Relaxed crystal structures

Cs2LiLaCl6 (Fm-3m), relaxed in PBEsol:
{"group": "Fm-3m", "cell": {"a": 10.593}, "sites": [["Cs", "8c", 0.25, 0.25, 0.25], ["Li", "4a", 0, 0, 0], ["La", "4b", 0.5, 0.5, 0.5], ["Cl", "24e", 0.2412, 0, 0]]}

Cs2AgYCl6 (Fm-3m), relaxed in PBEsol:
{"group": "Fm-3m", "cell": {"a": 10.573}, "sites": [["Cs", "8c", 0.25, 0.25, 0.25], ["Ag", "4a", 0, 0, 0], ["Y", "4b", 0.5, 0.5, 0.5], ["Cl", "24e", 0.2535, 0, 0]]}

Cs2MgCdCl6 (P-3m1), relaxed in r2SCAN+rVV10:
{"group": "P-3m1", "cell": {"a": 7.221, "c": 6.289}, "sites": [["Cs", "2d", "1/3", "2/3", 0.7465], ["Mg", "1a", 0, 0, 0], ["Cd", "1b", 0, 0, 0.5], ["Cl", "6i", 0.1619, -0.1619, 0.2367]]}

Cs2LiLuBr6 (P-3m1), relaxed in PBEsol:
{"group": "P-3m1", "cell": {"a": 7.614, "c": 6.525}, "sites": [["Cs", "2d", "1/3", "2/3", 0.7522], ["Lu", "1a", 0, 0, 0], ["Li", "1b", 0, 0, 0.5], ["Br", "6i", 0.1647, -0.1647, 0.2492]]}
